Relaxed structures from a DFT study of a free-standing (001) film of 4 cation layers cut from brookite (Pbca) TiO2; indexed on a 9.2 × 5.4 × 5.1 Å cell, bare

They can include metastable forms, forms that only their symmetry keeps from distorting, and reference structures, such as a clean host or a free molecule. Many lattices were held, and may come from another functional. Learned potentials proposed many of the starting structures, and made any amorphous part.

A film (32 O and 16 Ti atoms), relaxed in r2SCAN+rVV10:
48
Lattice="5.4414 0 0 0 9.1668 0 0 0 24.4" pbc="T T F"
O 3.715 2.09 7.025
O 0.995 2.484 7.023
Ti 5.255 1.362 7.762
Ti 2.534 3.214 7.764
O 3.584 4.806 7.799
O 0.864 8.936 7.798
O 3.57 0.022 8.719
O 0.848 4.55 8.717
Ti 4.698 5.564 8.995
Ti 1.976 8.177 8.994
O 5.078 2.023 9.484
O 2.358 2.553 9.486
O 3.223 6.663 9.789
O 0.504 7.077 9.791
Ti 3.439 1.069 10.245
Ti 0.718 3.504 10.246
O 4.557 4.58 10.51
O 1.834 9.163 10.508
O 4.596 0.055 11.313
O 1.877 4.519 11.312
Ti 3.174 5.876 11.497
Ti 0.454 7.868 11.496
O 3.38 2.083 12.041
O 0.66 2.492 12.039
O 4.78 6.667 12.361
O 2.06 7.077 12.359
Ti 4.986 1.292 12.903
Ti 2.266 3.285 12.902
O 3.563 4.641 13.088
O 0.844 9.104 13.086
O 0.883 4.58 13.889
O 3.606 9.164 13.891
Ti 4.723 5.656 14.154
Ti 2.001 8.091 14.155
O 4.936 2.084 14.608
O 2.217 2.497 14.611
O 3.082 6.608 14.914
O 0.362 7.138 14.916
Ti 3.464 0.983 15.405
Ti 0.743 3.597 15.405
O 4.592 4.61 15.683
O 1.87 9.138 15.68
O 4.575 0.225 16.602
O 1.857 4.355 16.601
Ti 2.906 5.948 16.636
Ti 0.184 7.799 16.637
O 4.444 6.677 17.377
O 1.724 7.071 17.375
